Relaxed structures: Pm-3m SrHg(100) on P4/nmm PaAs2(001)

1 cell of SrHg(100) on 1 of PaAs2(001), with [001] along [100]; the film is strained by +1.2% and +1.2% in the plane and −0.9% along its normal. The learned potential PET-MAD placed the film on the substrate, for up to three pairs of terminations. DFT then relaxed up to 6 Å on each side of the interface, with the rest of the substrate held and the rest of the film rigid, and the same atoms of each slab alone.

The interface (8 As, 3 Hg, 4 Pa and 3 Sr atoms), relaxed in r2SCAN+rVV10:
18
Lattice="3.9977 0 0 0 3.9977 0 0 0 40.32" pbc="T T F"
As 1.992 0.003 7.019
Pa 3.994 2.005 7.771
As 1.99 1.989 10.009
As 0.004 3.993 10.008
Pa 1.999 0 12.281
As 0 1.999 12.954
As 1.999 0 15.213
Pa 0 1.999 15.886
As 0.002 0 18.146
As 2 1.999 18.149
Pa 2.001 3.997 20.317
As 0.002 1.999 21.276
Sr 0.017 0.004 23.828
Hg 2.018 2.007 25.779
Sr 0.021 0.009 27.593
Hg 2.021 2.007 29.444
Sr 0.02 0.003 31.379
Hg 2.019 1.998 33.206

The strained slab of Pm-3m SrHg(100) alone (3 Hg and 3 Sr atoms), relaxed in r2SCAN+rVV10:
6
Lattice="3.9977 0 0 0 3.9977 0 0 0 23.04" pbc="T T F"
Sr 0.037 0.013 6.815
Hg 2.036 2.012 8.615
Sr 0.037 0.013 10.612
Hg 2.035 2.012 12.528
Sr 0.034 0.008 14.462
Hg 2.034 2.003 16.29

The interface (8 As, 3 Hg, 4 Pa and 3 Sr atoms), relaxed in r2SCAN+rVV10:
18
Lattice="3.9977 0 0 0 3.9977 0 0 0 40.32" pbc="T T F"
As 1.992 0.003 7.38
Pa 3.994 2.005 8.132
As 1.99 1.989 10.37
As 0.004 3.993 10.369
Pa 1.999 0 12.641
As 0 1.999 13.315
As 1.999 0 15.574
Pa 0 1.999 16.247
As 2.008 1.995 18.518
As 0.015 3.996 18.515
Pa 2.015 3.994 20.732
As 0.009 1.995 21.552
Hg 0.4 3.99 23.616
Sr 2.368 1.99 25.147
Hg 0.388 3.986 27.091
Sr 2.398 1.987 28.942
Hg 0.398 3.987 30.95
Sr 2.397 1.985 32.785

The strained slab of Pm-3m SrHg(100) alone (3 Hg and 3 Sr atoms), relaxed in r2SCAN+rVV10:
6
Lattice="3.9977 0 0 0 3.9977 0 0 0 23.04" pbc="T T F"
Hg 0.438 3.965 6.835
Sr 2.436 1.968 8.617
Hg 0.438 3.968 10.523
Sr 2.437 1.968 12.451
Hg 0.437 3.968 14.458
Sr 2.436 1.967 16.294
